Relaxed structures: Sc4AuZn3

In Sc4AuZn3, every Zn atom was replaced by Cu, Ga or In. Each began in the structure of Sc4AuZn3, and the atoms and the lattice relaxed within its symmetry.

Sc4AuZn3 (P4/mmm), relaxed in HSEsol:
{"group": "P4/mmm", "cell": {"a": 4.715, "c": 6.601}, "sites": [["Au", "1a", 0, 0, 0], ["Sc", "4i", 0, 0.5, 0.2519], ["Zn", "1b", 0, 0, 0.5], ["Zn", "1c", 0.5, 0.5, 0], ["Zn", "1d", 0.5, 0.5, 0.5]]}

Sc4AuCu3 (P4/mmm), relaxed in PBEsol:
{"group": "P4/mmm", "cell": {"a": 4.59, "c": 6.52}, "sites": [["Au", "1a", 0, 0, 0], ["Cu", "1b", 0, 0, 0.5], ["Cu", "1c", 0.5, 0.5, 0], ["Cu", "1d", 0.5, 0.5, 0.5], ["Sc", "4i", 0, 0.5, 0.2572]]}

Sc4AuCu3 (P4/mmm), relaxed in HSE06:
{"group": "P4/mmm", "cell": {"a": 4.674, "c": 6.582}, "sites": [["Au", "1a", 0, 0, 0], ["Cu", "1b", 0, 0, 0.5], ["Cu", "1c", 0.5, 0.5, 0], ["Cu", "1d", 0.5, 0.5, 0.5], ["Sc", "4i", 0, 0.5, 0.2551]]}

Sc4AuCu3 (P4/mmm), relaxed in HSEsol:
{"group": "P4/mmm", "cell": {"a": 4.624, "c": 6.511}, "sites": [["Au", "1a", 0, 0, 0], ["Cu", "1b", 0, 0, 0.5], ["Cu", "1c", 0.5, 0.5, 0], ["Cu", "1d", 0.5, 0.5, 0.5], ["Sc", "4i", 0, 0.5, 0.2555]]}

Sc4AuGa3 (P4/mmm), relaxed in PBEsol:
{"group": "P4/mmm", "cell": {"a": 4.676, "c": 6.772}, "sites": [["Au", "1a", 0, 0, 0], ["Ga", "1b", 0, 0, 0.5], ["Ga", "1c", 0.5, 0.5, 0], ["Ga", "1d", 0.5, 0.5, 0.5], ["Sc", "4i", 0, 0.5, 0.2513]]}

Sc4AuGa3 (P4/mmm), relaxed in HSE06:
{"group": "P4/mmm", "cell": {"a": 4.754, "c": 6.771}, "sites": [["Au", "1a", 0, 0, 0], ["Ga", "1b", 0, 0, 0.5], ["Ga", "1c", 0.5, 0.5, 0], ["Ga", "1d", 0.5, 0.5, 0.5], ["Sc", "4i", 0, 0.5, 0.251]]}

Sc4AuGa3 (P4/mmm), relaxed in HSEsol:
{"group": "P4/mmm", "cell": {"a": 4.703, "c": 6.714}, "sites": [["Au", "1a", 0, 0, 0], ["Ga", "1b", 0, 0, 0.5], ["Ga", "1c", 0.5, 0.5, 0], ["Ga", "1d", 0.5, 0.5, 0.5], ["Sc", "4i", 0, 0.5, 0.2514]]}

Sc4AuIn3 (P4/mmm), relaxed in PBEsol:
{"group": "P4/mmm", "cell": {"a": 4.532, "c": 8.113}, "sites": [["Au", "1a", 0, 0, 0], ["In", "1b", 0, 0, 0.5], ["In", "1c", 0.5, 0.5, 0], ["In", "1d", 0.5, 0.5, 0.5], ["Sc", "4i", 0, 0.5, 0.2406]]}

Sc4AuIn3 (P4/mmm), relaxed in HSE06:
{"group": "P4/mmm", "cell": {"a": 4.531, "c": 8.381}, "sites": [["Au", "1a", 0, 0, 0], ["In", "1b", 0, 0, 0.5], ["In", "1c", 0.5, 0.5, 0], ["In", "1d", 0.5, 0.5, 0.5], ["Sc", "4i", 0, 0.5, 0.2406]]}

Sc4AuIn3 (P4/mmm), relaxed in HSEsol:
{"group": "P4/mmm", "cell": {"a": 4.471, "c": 8.331}, "sites": [["Au", "1a", 0, 0, 0], ["In", "1b", 0, 0, 0.5], ["In", "1c", 0.5, 0.5, 0], ["In", "1d", 0.5, 0.5, 0.5], ["Sc", "4i", 0, 0.5, 0.241]]}

Sc4AuCu3 (P4/mmm), held on the lattice of Sc4AuZn3, relaxed in r2SCAN:
{"group": "P4/mmm", "cell": {"a": 4.729, "c": 6.671}, "sites": [["Au", "1a", 0, 0, 0], ["Cu", "1b", 0, 0, 0.5], ["Cu", "1c", 0.5, 0.5, 0], ["Cu", "1d", 0.5, 0.5, 0.5], ["Sc", "4i", 0, 0.5, 0.2562]]}

Sc4AuCu3 (P4/mmm), held on the lattice of Sc4AuZn3, relaxed in PBEsol:
{"group": "P4/mmm", "cell": {"a": 4.688, "c": 6.615}, "sites": [["Au", "1a", 0, 0, 0], ["Cu", "1b", 0, 0, 0.5], ["Cu", "1c", 0.5, 0.5, 0], ["Cu", "1d", 0.5, 0.5, 0.5], ["Sc", "4i", 0, 0.5, 0.2562]]}

Sc4AuCu3 (P4/mmm), held on the lattice of Sc4AuZn3, relaxed in HSE06:
{"group": "P4/mmm", "cell": {"a": 4.765, "c": 6.671}, "sites": [["Au", "1a", 0, 0, 0], ["Cu", "1b", 0, 0, 0.5], ["Cu", "1c", 0.5, 0.5, 0], ["Cu", "1d", 0.5, 0.5, 0.5], ["Sc", "4i", 0, 0.5, 0.2542]]}

Sc4AuCu3 (P4/mmm), held on the lattice of Sc4AuZn3, relaxed in HSEsol:
{"group": "P4/mmm", "cell": {"a": 4.715, "c": 6.601}, "sites": [["Au", "1a", 0, 0, 0], ["Cu", "1b", 0, 0, 0.5], ["Cu", "1c", 0.5, 0.5, 0], ["Cu", "1d", 0.5, 0.5, 0.5], ["Sc", "4i", 0, 0.5, 0.2546]]}
